Relaxed point defects in InGa3O3N2 (P63/mmc)

Each is one defect in a periodic cell, named by the atoms that it adds and removes. Nearby atoms may have rearranged, and its site needn't be the most stable one. Unless it was free, the lattice is the bulk crystal's, which may come from another functional.

In in place of one O atom (Ga42In15N28O41, charge +4, atomic moments summing to 0.7 μB), loosely relaxed in r2SCAN:
126
Lattice="-6.5707 -5.6904 0 -8.2133 2.8452 0 -1.6427 2.8452 -22.2127" pbc="T T T"
In -8.178 2.849 -22.16
In -11.456 2.882 -22.16
In -13.086 0.021 -22.149
In -6.49 0.027 -21.863
O -9.817 1.77 -21.209
O -8.299 4.823 -21.242
O -11.394 -1.007 -21.06
O -12.947 1.85 -21.081
O -3.323 1.96 -21.053
O -6.516 2.091 -21.118
In -9.326 -1.659 -20.727
N -6.602 0 -19.402
Ga -9.859 1.845 -19.271
Ga -8.294 4.752 -19.272
Ga -13.139 1.87 -19.159
Ga -6.601 1.943 -19.185
Ga -11.609 -0.959 -19.063
Ga -3.36 1.791 -19.046
N -8.289 -2.793 -18.786
N -8.274 2.858 -18.761
Ga -8.067 -0.839 -18.665
N -9.859 -0.052 -18.713
N -13.236 -0.019 -18.72
N -11.483 2.763 -18.69
N -4.961 2.828 -18.666
O -5.093 -0.882 -16.853
O -6.636 1.742 -16.847
O -14.864 -0.962 -16.675
O -11.562 -0.939 -16.707
O -8.102 -0.898 -16.747
Ga -13.23 0.014 -16.67
O -3.3 1.881 -16.721
Ga -11.539 2.805 -16.661
Ga -8.256 2.818 -16.711
Ga -4.99 2.815 -16.654
Ga -8.253 -2.876 -16.555
Ga -9.918 -0.009 -16.588
O -9.885 1.859 -16.605
Ga -6.544 0.029 -16.2
N -8.261 -2.836 -14.577
N -13.177 0.025 -14.638
N -9.869 -0.045 -14.601
N -3.34 -0.023 -14.634
N -8.214 2.834 -14.636
N -4.987 2.82 -14.644
N -6.594 -0.008 -14.354
Ga -14.803 -0.953 -14.153
Ga -11.543 -0.958 -14.152
Ga -9.871 1.892 -14.18
Ga -3.338 1.876 -14.134
Ga -8.277 -0.975 -14.01
Ga -4.907 -0.979 -14.02
Ga -6.606 1.944 -14.033
O -11.517 -0.956 -12.21
O -14.78 -0.939 -12.21
O -9.875 1.894 -12.217
O -3.316 1.884 -12.2
O -4.916 -0.961 -12.128
O -8.236 -0.942 -12.125
O -6.565 1.91 -12.14
In -11.491 -2.848 -11.079
In -8.221 -2.847 -11.133
In -13.13 -0.011 -11.08
In -9.892 0.018 -11.1
In -6.562 0.008 -11.063
In -3.295 -0.01 -11.075
In -8.224 2.848 -11.139
O -1.642 0.952 -10.098
O -13.142 -1.894 -10.041
O -9.863 -1.891 -10.041
O -6.569 -1.901 -10.045
O -11.491 0.946 -9.974
O -8.224 0.951 -10.047
O -4.922 0.955 -9.976
Ga -1.644 0.943 -8.205
Ga -13.104 -1.862 -8.123
Ga -9.857 -1.877 -8.12
Ga -6.531 -1.881 -8.126
Ga -8.191 0.921 -8.129
Ga -11.469 0.965 -7.971
Ga -4.898 0.966 -7.987
N -8.205 2.858 -7.752
N -8.192 -2.856 -7.748
N -11.483 -2.79 -7.577
N -13.147 0.006 -7.589
N -9.797 -0.012 -7.575
N -6.567 -0.004 -7.584
N -3.21 0.049 -7.583
Ga -8.183 2.885 -5.855
Ga -8.167 -2.85 -5.846
O -11.473 0.974 -5.674
Ga -9.818 0.016 -5.557
Ga -6.542 0.006 -5.553
O -4.881 0.947 -5.631
Ga -11.477 -2.838 -5.549
Ga -4.916 -2.835 -5.549
Ga -3.232 0.018 -5.518
O -9.723 -1.953 -5.424
O -13.198 -1.922 -5.448
O -6.627 -1.934 -5.441
O -8.176 1.087 -5.418
O -1.494 1.023 -5.316
N -9.848 0.032 -3.561
N -11.47 -2.831 -3.545
N -4.831 -2.803 -3.544
N -6.49 0.009 -3.536
N -3.237 0.024 -3.472
Ga -8.169 0.9 -3.182
Ga -8.149 -4.714 -3.14
Ga -9.858 -1.858 -3.141
Ga -6.44 -1.869 -3.073
Ga -13.046 -1.822 -3.067
Ga -4.893 0.988 -3.052
N -8.149 -2.789 -3
Ga -3.232 -1.88 -2.981
N -8.131 2.843 -2.999
O -10.036 -1.775 -1.153
O -8.18 0.658 -1.16
O -4.935 1.044 -1.106
O -6.266 -1.872 -1.016
O -3.241 -1.893 -1.031
O -12.98 -1.68 -1.01
O -8.165 -4.734 -0.894
In -8 2.696 -0.777
In -8.197 -2.611 -0.745
In -3.338 0.006 -0.129

In in place of one N atom (Ga42In15N27O42, charge +2), loosely relaxed in r2SCAN:
126
Lattice="-6.5707 -5.6904 0 -8.2133 2.8452 0 -1.6427 2.8452 -22.2127" pbc="T T T"
In -11.477 2.847 -22.199
O -8.141 -1.178 -21.651
O -8.25 4.836 -21.39
O -11.457 -0.934 -21.098
O -13.131 1.903 -21.1
O -9.829 1.883 -21.1
O -6.583 1.886 -21.123
O -3.376 1.869 -21.014
In -8.217 -2.756 -20.15
Ga -11.488 -0.936 -19.164
Ga -13.222 1.784 -19.174
Ga -6.595 1.846 -19.196
Ga -9.909 1.933 -19.174
Ga -3.665 1.653 -19.054
Ga -8.123 4.503 -18.946
Ga -8.318 -0.716 -18.845
N -13.159 -0.072 -18.658
N -6.536 0.019 -18.618
N -9.992 0.129 -18.561
N -11.594 2.72 -18.627
N -8.208 2.657 -18.586
N -5.027 2.863 -18.646
O -3.191 1.951 -16.883
O -8.259 -1.075 -16.81
O -14.938 -0.921 -16.807
O -11.549 -0.972 -16.557
Ga -13.187 -0.024 -16.598
Ga -9.937 0.017 -16.558
Ga -6.573 -0.018 -16.577
Ga -11.529 2.833 -16.59
Ga -8.234 2.807 -16.557
Ga -4.935 2.84 -16.59
O -4.952 -0.985 -16.543
O -9.89 1.919 -16.473
O -6.568 1.881 -16.484
Ga -8.253 -2.862 -16.258
N -13.186 -0.037 -14.568
N -9.86 -0.02 -14.56
N -6.635 -0.04 -14.564
N -3.33 0.034 -14.567
N -4.894 2.815 -14.567
N -8.222 2.88 -14.54
N -8.236 -2.855 -14.396
Ga -11.515 -0.97 -14.115
Ga -4.961 -0.966 -14.132
Ga -9.882 1.911 -14.144
Ga -6.574 1.886 -14.15
Ga -14.772 -0.962 -13.996
Ga -8.245 -0.923 -13.996
Ga -3.328 1.871 -13.981
O -11.506 -0.952 -12.168
O -4.932 -0.952 -12.177
O -9.879 1.892 -12.187
O -6.555 1.888 -12.189
O -14.79 -0.927 -12.108
O -8.222 -0.948 -12.107
O -3.286 1.897 -12.096
In -11.503 -2.844 -11.057
In -13.133 0.017 -11.061
In -9.879 0.004 -11.069
In -6.552 0.006 -11.072
In -3.297 -0.016 -11.061
In -8.214 2.83 -11.136
In -8.215 -2.83 -10.996
O -8.212 0.958 -10.055
O -13.148 -1.898 -10.049
O -9.869 -1.883 -9.983
O -6.555 -1.88 -9.987
O -11.497 0.949 -9.991
O -4.929 0.948 -9.994
O -1.634 0.927 -10.044
Ga -13.114 -1.874 -8.131
Ga -8.195 0.943 -8.135
Ga -1.642 0.956 -8.127
Ga -9.837 -1.884 -8.002
Ga -6.56 -1.887 -8.012
Ga -11.473 0.957 -8.006
Ga -4.921 0.963 -8.016
N -8.193 2.856 -7.724
N -8.194 -2.872 -7.626
N -11.51 -2.812 -7.619
N -13.125 -0.012 -7.617
N -9.802 0.031 -7.616
N -6.582 0.028 -7.613
N -3.248 0.028 -7.619
Ga -8.186 2.867 -5.808
O -9.819 -1.881 -5.67
O -11.475 0.952 -5.664
O -4.902 0.95 -5.659
Ga -11.462 -2.846 -5.594
Ga -8.18 -2.832 -5.575
Ga -4.916 -2.818 -5.584
O -6.557 -1.866 -5.647
Ga -9.833 0.018 -5.575
Ga -6.552 0.034 -5.571
Ga -3.259 0.001 -5.583
O -13.179 -1.919 -5.44
O -1.547 0.924 -5.441
O -8.198 1.056 -5.427
N -11.413 -2.863 -3.588
N -4.894 -2.782 -3.569
N -9.865 -0.007 -3.552
N -3.287 -0.003 -3.575
N -8.183 -2.797 -3.548
N -6.535 0.011 -3.547
Ga -8.247 -4.706 -3.188
Ga -13.023 -1.845 -3.244
Ga -8.206 0.915 -3.179
N -8.167 2.88 -3.168
Ga -9.826 -1.888 -3.054
Ga -6.54 -1.872 -3.077
Ga -3.258 -1.873 -3.062
Ga -4.901 0.949 -3.071
O -12.795 -1.753 -1.292
O -8.394 -4.707 -1.201
O -9.798 -1.88 -1.094
O -3.223 -1.86 -1.095
O -6.54 -1.845 -1.123
O -8.255 0.836 -1.149
O -4.899 0.939 -1.12
In -14.652 -2.751 -0.964
In -8.176 -2.863 -0.067
In -4.871 -2.83 -0.094
In -11.443 -2.834 -0.043
In -6.572 0.032 -0.044
In -3.283 0.018 -0.006

In in place of one N atom (Ga42In15N27O42, charge +4), loosely relaxed in r2SCAN:
126
Lattice="-6.5707 -5.6904 0 -8.2133 2.8452 0 -1.6427 2.8452 -22.2127" pbc="T T T"
O -11.483 -0.952 -21.096
O -8.205 -0.883 -21.059
O -13.152 1.883 -21.099
O -9.862 1.912 -21.098
O -6.571 1.896 -21.113
O -3.346 1.869 -21.064
O -8.163 4.704 -21.06
In -8.216 -2.844 -20.241
Ga -11.44 -0.93 -19.171
Ga -13.155 1.838 -19.176
Ga -9.901 1.947 -19.174
Ga -6.565 1.892 -19.192
Ga -8.2 -0.545 -19.02
Ga -3.624 1.72 -19.015
Ga -7.885 4.534 -19.014
N -13.056 0.001 -18.658
N -6.477 0.044 -18.659
N -9.902 0.083 -18.658
N -8.206 2.743 -18.658
N -11.55 2.777 -18.655
N -5.013 2.892 -18.661
O -8.21 -1.082 -16.917
O -14.906 -0.886 -16.915
O -3.171 1.974 -16.913
O -11.5 -0.947 -16.626
O -4.925 -0.948 -16.617
Ga -13.143 0.011 -16.591
Ga -9.865 -0.007 -16.589
Ga -6.56 -0.011 -16.583
O -9.858 1.897 -16.617
O -6.573 1.894 -16.593
Ga -11.49 2.848 -16.589
Ga -8.226 2.839 -16.581
Ga -4.928 2.859 -16.583
Ga -8.213 -2.842 -16.293
N -13.165 -0.024 -14.601
N -9.827 -0.014 -14.6
N -6.613 -0.025 -14.596
N -3.294 0.035 -14.599
N -4.891 2.82 -14.597
N -8.215 2.891 -14.591
N -8.215 -2.845 -14.435
Ga -11.489 -0.958 -14.126
Ga -4.939 -0.95 -14.132
Ga -9.857 1.909 -14.132
Ga -6.57 1.897 -14.141
Ga -14.756 -0.952 -14.005
Ga -8.219 -0.917 -14.002
Ga -3.307 1.882 -14.001
O -11.498 -0.948 -12.195
O -4.928 -0.949 -12.198
O -9.867 1.891 -12.202
O -6.561 1.892 -12.205
O -14.784 -0.934 -12.127
O -8.215 -0.948 -12.123
O -3.283 1.898 -12.123
In -11.501 -2.843 -11.075
In -13.13 0.013 -11.075
In -9.874 0 -11.075
In -6.552 0.004 -11.077
In -3.293 -0.015 -11.077
In -8.212 2.831 -11.123
In -8.213 -2.834 -11.01
O -13.143 -1.899 -10.055
O -8.212 0.951 -10.056
O -9.871 -1.888 -9.995
O -6.554 -1.887 -10.001
O -11.498 0.949 -10.007
O -4.928 0.948 -10.009
O -1.64 0.928 -10.048
Ga -13.127 -1.888 -8.134
Ga -8.21 0.926 -8.135
Ga -1.661 0.947 -8.128
Ga -9.858 -1.898 -8.021
Ga -6.569 -1.902 -8.032
Ga -11.492 0.946 -8.032
Ga -4.934 0.955 -8.041
N -8.211 2.843 -7.72
N -8.211 -2.876 -7.619
N -11.524 -2.828 -7.606
N -13.136 -0.023 -7.608
N -9.827 0.017 -7.607
N -6.589 0.012 -7.607
N -3.271 0.014 -7.607
Ga -8.212 2.844 -5.808
Ga -11.492 -2.854 -5.583
Ga -8.204 -2.84 -5.588
Ga -4.936 -2.838 -5.58
O -9.851 -1.898 -5.613
O -6.572 -1.89 -5.601
Ga -9.865 0.001 -5.582
Ga -6.559 0.005 -5.58
Ga -3.287 -0.011 -5.581
O -11.503 0.944 -5.592
O -4.921 0.946 -5.584
O -13.207 -1.936 -5.406
O -1.575 0.91 -5.411
O -8.212 1.025 -5.405
N -11.462 -2.862 -3.524
N -8.215 -2.805 -3.526
N -4.919 -2.814 -3.518
N -9.89 -0.02 -3.525
N -6.551 -0.025 -3.516
N -3.315 -0.005 -3.518
Ga -8.281 -4.698 -3.235
Ga -13.071 -1.864 -3.238
Ga -8.22 0.867 -3.237
N -8.213 2.847 -3.206
Ga -9.857 -1.897 -3.057
Ga -6.565 -1.907 -3.066
Ga -3.285 -1.886 -3.068
Ga -4.94 0.943 -3.071
O -8.344 -4.66 -1.104
O -9.857 -1.898 -1.071
O -6.564 -1.932 -1.069
O -3.262 -1.875 -1.07
O -13.006 -1.826 -1.106
O -8.22 0.791 -1.108
O -4.961 0.956 -1.07
In -8.214 2.842 -1.073
In -11.479 -2.851 -0.007
In -8.222 -2.827 -0.005
In -4.905 -2.834 -0.021
In -9.869 -0.016 -0.008
In -6.574 -0.026 -0.02
In -3.307 0.014 -0.019

In in place of one N atom (Ga42In15N27O42, charge -2), loosely relaxed in r2SCAN:
126
Lattice="-6.5707 -5.6904 0 -8.2133 2.8452 0 -1.6427 2.8452 -22.2127" pbc="T T T"
In -8.223 -2.837 -21.87
O -11.43 -0.923 -21.166
O -8.197 -0.528 -21.202
O -3.647 1.721 -21.206
O -13.166 1.841 -21.168
O -6.573 1.906 -21.193
O -9.91 1.956 -21.165
O -7.883 4.544 -21.197
Ga -8.173 -0.497 -19.271
Ga -11.321 -0.94 -19.204
Ga -3.69 1.7 -19.249
Ga -13.209 1.772 -19.205
Ga -6.58 1.911 -19.243
Ga -9.934 2.04 -19.198
Ga -7.807 4.548 -19.243
In -8.223 -2.853 -19.035
N -12.934 -0.057 -18.65
N -6.45 0.102 -18.655
N -9.854 0.183 -18.658
N -11.651 2.738 -18.655
N -8.199 2.737 -18.658
N -5.075 2.904 -18.65
Ga -13.092 -0.04 -16.63
Ga -9.83 0.048 -16.637
Ga -6.566 0.001 -16.629
Ga -11.558 2.827 -16.637
Ga -8.215 2.83 -16.628
Ga -4.945 2.847 -16.625
Ga -8.213 -2.867 -16.466
O -14.721 -0.983 -16.482
O -11.428 -0.959 -16.531
O -4.97 -1.003 -16.532
O -8.208 -0.915 -16.52
O -6.576 1.89 -16.48
O -3.347 1.862 -16.468
O -9.886 1.953 -16.547
N -8.209 -2.856 -14.49
N -13.115 -0.017 -14.515
N -9.843 0.012 -14.526
N -6.559 -0.011 -14.511
N -3.302 -0.024 -14.518
N -8.224 2.825 -14.508
N -4.936 2.85 -14.503
Ga -14.752 -0.971 -14.127
Ga -4.931 -0.969 -14.125
Ga -11.473 -0.949 -14.128
Ga -8.206 -0.931 -14.115
Ga -9.865 1.9 -14.117
Ga -6.573 1.891 -14.14
Ga -3.309 1.874 -14.132
O -14.78 -0.955 -12.146
O -8.214 -0.959 -12.143
O -4.93 -0.96 -12.134
O -11.487 -0.949 -12.136
O -9.859 1.889 -12.131
O -6.573 1.887 -12.138
O -3.281 1.886 -12.148
In -8.212 -2.856 -11.097
In -13.138 -0.009 -11.096
In -9.854 -0.008 -11.085
In -6.569 -0.008 -11.095
In -3.286 -0.007 -11.093
In -8.212 2.836 -11.091
In -4.927 2.839 -11.109
O -13.137 -1.902 -10.012
O -9.854 -1.91 -10.012
O -6.574 -1.905 -10.011
O -11.501 0.942 -10.006
O -8.212 0.935 -10.008
O -4.926 0.945 -10.01
O -1.643 0.944 -10.011
Ga -13.145 -1.901 -8.059
Ga -9.86 -1.901 -8.064
Ga -6.577 -1.897 -8.063
Ga -11.506 0.944 -8.061
Ga -8.219 0.945 -8.054
Ga -4.929 0.947 -8.063
Ga -1.643 0.946 -8.057
N -11.497 -2.846 -7.625
N -8.216 -2.841 -7.625
N -13.148 0.003 -7.626
N -9.864 -0.004 -7.628
N -6.568 0.001 -7.628
N -3.288 -0.003 -7.627
N -8.214 2.845 -7.639
Ga -8.216 -2.853 -5.573
Ga -4.939 -2.853 -5.579
Ga -11.507 -2.838 -5.575
O -13.147 -1.901 -5.628
O -9.857 -1.895 -5.58
O -6.58 -1.89 -5.584
Ga -9.852 0.005 -5.576
Ga -6.579 0.013 -5.581
Ga -3.276 0.003 -5.58
O -11.504 0.944 -5.587
O -1.636 0.949 -5.63
O -8.22 0.956 -5.639
O -4.923 0.953 -5.589
Ga -8.214 2.846 -5.569
N -4.943 -2.858 -3.559
N -6.584 0.024 -3.563
N -3.269 0.004 -3.56
N -8.217 2.848 -3.553
N -8.221 -2.857 -3.543
N -11.515 -2.829 -3.545
N -9.844 0.01 -3.547
Ga -9.862 -1.893 -3.12
Ga -6.581 -1.883 -3.124
Ga -3.298 -1.905 -3.124
Ga -4.922 0.95 -3.123
Ga -8.201 -4.752 -3.029
Ga -13.168 -1.905 -3.03
Ga -8.217 0.97 -3.028
O -9.862 -1.888 -1.169
O -3.322 -1.921 -1.217
O -6.585 -1.84 -1.217
O -4.89 0.944 -1.215
O -8.174 -4.746 -1.095
O -13.18 -1.919 -1.096
O -8.227 0.994 -1.097
In -11.479 -2.849 -0.092
In -8.217 -2.806 -0.096
In -4.897 -2.823 -0.109
In -9.883 -0.006 -0.09
In -6.582 -0.025 -0.094
In -3.318 0.036 -0.103

In in place of one N atom (Ga42In15N27O42, charge +3, atomic moments summing to 0.8 μB), loosely relaxed in r2SCAN:
126
Lattice="-6.5707 -5.6904 0 -8.2133 2.8452 0 -1.6427 2.8452 -22.2127" pbc="T T T"
O -11.464 -0.948 -21.087
O -13.157 1.865 -21.089
O -9.877 1.926 -21.089
O -6.57 1.895 -21.118
O -8.201 -0.7 -20.99
O -3.508 1.777 -20.994
O -8.004 4.612 -20.991
In -8.217 -2.843 -20.494
Ga -11.449 -0.93 -19.166
Ga -13.147 1.849 -19.17
Ga -9.894 1.938 -19.17
Ga -6.564 1.892 -19.2
Ga -8.199 -0.584 -19.022
Ga -3.589 1.739 -19.021
Ga -7.914 4.553 -19.021
N -13.062 0.008 -18.629
N -6.476 0.045 -18.632
N -9.903 0.074 -18.628
N -8.205 2.744 -18.633
N -11.538 2.78 -18.625
N -5.011 2.891 -18.634
O -8.208 -1.087 -16.899
O -14.909 -0.884 -16.896
O -3.166 1.978 -16.894
O -11.503 -0.947 -16.577
O -4.921 -0.945 -16.566
Ga -13.144 0.013 -16.592
Ga -9.865 -0.01 -16.59
Ga -6.559 -0.01 -16.588
O -9.855 1.893 -16.566
Ga -11.485 2.85 -16.591
Ga -8.224 2.84 -16.586
Ga -4.927 2.858 -16.588
O -6.573 1.895 -16.545
Ga -8.212 -2.842 -16.283
N -13.167 -0.026 -14.59
N -9.824 -0.017 -14.588
N -6.617 -0.027 -14.587
N -3.292 0.038 -14.588
N -4.886 2.816 -14.588
N -8.213 2.896 -14.58
N -8.214 -2.845 -14.423
Ga -6.568 1.896 -14.155
Ga -11.489 -0.96 -14.136
Ga -4.938 -0.949 -14.143
Ga -9.854 1.909 -14.144
Ga -14.756 -0.951 -14.004
Ga -8.219 -0.918 -13.998
Ga -3.305 1.881 -14
O -11.498 -0.949 -12.193
O -4.927 -0.949 -12.196
O -9.867 1.89 -12.201
O -6.559 1.891 -12.205
O -14.785 -0.931 -12.122
O -8.215 -0.95 -12.116
O -3.281 1.899 -12.117
In -11.501 -2.843 -11.076
In -13.13 0.015 -11.075
In -9.876 0 -11.075
In -6.55 0.004 -11.078
In -3.294 -0.016 -11.078
In -8.212 2.829 -11.131
In -8.213 -2.832 -11.002
O -13.145 -1.9 -10.058
O -1.639 0.925 -10.051
O -8.212 0.953 -10.058
O -9.873 -1.887 -9.991
O -6.552 -1.885 -9.996
O -11.499 0.949 -10.004
O -4.927 0.948 -10.008
Ga -13.129 -1.888 -8.137
Ga -8.211 0.927 -8.138
Ga -1.661 0.945 -8.132
Ga -9.86 -1.898 -8.009
Ga -6.571 -1.901 -8.021
Ga -11.493 0.945 -8.021
Ga -4.935 0.955 -8.034
N -8.212 2.843 -7.726
N -8.213 -2.881 -7.629
N -11.53 -2.826 -7.613
N -13.137 -0.027 -7.614
N -9.824 0.019 -7.614
N -6.593 0.015 -7.614
N -3.268 0.015 -7.615
Ga -8.213 2.844 -5.814
O -9.851 -1.899 -5.651
Ga -11.495 -2.853 -5.582
Ga -8.205 -2.842 -5.587
Ga -4.94 -2.841 -5.579
O -6.574 -1.888 -5.64
Ga -9.864 0.001 -5.581
Ga -6.563 0.01 -5.58
Ga -3.285 -0.011 -5.582
O -11.505 0.943 -5.631
O -4.921 0.947 -5.624
O -13.212 -1.94 -5.415
O -1.57 0.909 -5.422
O -8.215 1.031 -5.414
N -11.459 -2.866 -3.547
N -8.215 -2.799 -3.548
N -4.923 -2.811 -3.545
N -9.897 -0.023 -3.546
N -6.548 -0.024 -3.542
N -3.316 -0.008 -3.545
Ga -8.285 -4.695 -3.213
Ga -13.068 -1.862 -3.215
Ga -8.223 0.863 -3.214
N -8.214 2.847 -3.174
Ga -6.566 -1.904 -3.065
Ga -3.29 -1.887 -3.066
Ga -4.938 0.94 -3.069
Ga -9.859 -1.898 -3.05
O -8.406 -4.624 -1.156
O -12.943 -1.793 -1.157
O -8.224 0.72 -1.159
O -9.857 -1.898 -1.079
O -6.556 -1.931 -1.091
O -3.267 -1.87 -1.094
O -4.964 0.95 -1.093
In -8.214 2.843 -1.035
In -11.476 -2.858 -0.01
In -8.216 -2.821 -0.008
In -4.9 -2.836 -0.019
In -9.879 -0.016 -0.012
In -6.577 -0.03 -0.018
In -3.309 0.017 -0.019
